Relaxed structures: Zn0.25Cd0.75Se/Zn0.1875Cd0.125Mg0.6875Se on InP(001)

Each layer is strained to the substrate's lattice, and an alloy is one quasirandom cell.

A superlattice of the two layers (Cd19Mg17Se48Zn12), relaxed in r2SCAN:
96
Lattice="8.3226 0 0 0 8.3226 0 0 0 36.2378" pbc="T T T"
Cd 0.06 4.167 0.739
Cd 4.083 4.162 0.738
Zn 0.064 0.005 0.803
Cd 4.104 8.32 0.786
Se 6.23 4.179 2.245
Se 6.349 8.311 2.175
Se 1.981 8.316 2.384
Se 2.074 4.169 2.463
Zn 2.055 2.063 3.78
Cd 6.245 2.063 3.788
Zn 2.053 6.259 3.815
Cd 6.247 6.266 3.839
Se 4.039 2.072 5.24
Se 0.104 2.083 5.265
Se 0.115 6.243 5.319
Se 4.028 6.25 5.291
Cd 0.059 0.026 6.909
Cd 4.093 0.023 6.904
Cd 0.051 4.139 6.915
Cd 4.083 4.137 6.906
Se 6.239 0.005 8.441
Se 6.236 4.166 8.46
Se 2.076 0.11 8.604
Se 2.06 4.038 8.626
Zn 2.056 2.058 10.098
Cd 6.27 2.074 10.089
Cd 2.063 6.245 10.073
Cd 6.283 6.259 10.084
Se 4.043 2.095 11.53
Se 0.122 1.984 11.632
Se 4.162 6.228 11.643
Se 0.025 6.343 11.743
Zn 0.078 0.029 13.164
Cd 4.085 0.034 13.181
Cd 0.073 4.132 13.198
Cd 4.067 4.128 13.222
Se 6.359 0.041 14.524
Se 6.238 4.146 14.701
Se 1.967 0.014 14.78
Se 2.063 4.162 14.955
Zn 2.05 2.032 16.246
Cd 6.266 2.026 16.248
Zn 2.05 6.307 16.237
Cd 6.267 6.319 16.183
Se 4.05 1.996 17.687
Se 0.094 6.301 17.732
Se 4.063 6.326 17.663
Se 0.107 2.02 17.757
Mg 4.12 4.166 19.075
Zn 4.122 8.312 19.123
Mg 0.04 4.166 19.17
Zn 0.039 8.312 19.152
Se 6.231 0 20.463
Se 6.207 4.158 20.554
Se 2.091 8.317 20.559
Se 2.119 4.162 20.65
Mg 6.209 2.055 22.029
Mg 6.212 6.265 22.018
Mg 2.108 2.054 22.093
Mg 2.109 6.264 22.096
Se 8.301 2.135 23.502
Se 8.297 6.184 23.491
Se 4.179 2.016 23.617
Se 4.187 6.295 23.604
Zn 4.185 8.309 25.039
Cd 8.305 8.317 25.047
Mg 4.178 4.161 25.066
Mg 8.302 4.165 25.065
Se 2.08 4.225 26.535
Se 2.196 8.274 26.494
Se 6.129 8.316 26.55
Se 6.239 4.158 26.593
Cd 2.11 2.067 28.078
Mg 6.214 2.055 28.061
Mg 2.108 6.27 28.083
Mg 6.215 6.257 28.072
Se 8.318 6.295 29.542
Se 8.264 2.019 29.592
Se 4.168 6.272 29.615
Se 4.224 2.042 29.666
Mg 8.31 4.17 31.007
Zn 4.184 8.303 31.026
Zn 8.306 8.303 30.984
Mg 4.179 4.171 31.105
Se 2.069 8.32 32.348
Se 6.261 8.309 32.408
Se 2.045 4.161 32.512
Se 6.285 4.166 32.567
Mg 2.05 2.03 33.924
Mg 2.05 6.291 33.925
Mg 6.282 2.032 33.985
Mg 6.286 6.285 34.002
Se 4.139 2.061 35.379
Se 4.137 6.261 35.377
Se 0.036 1.952 35.511
Se 0.042 6.378 35.512
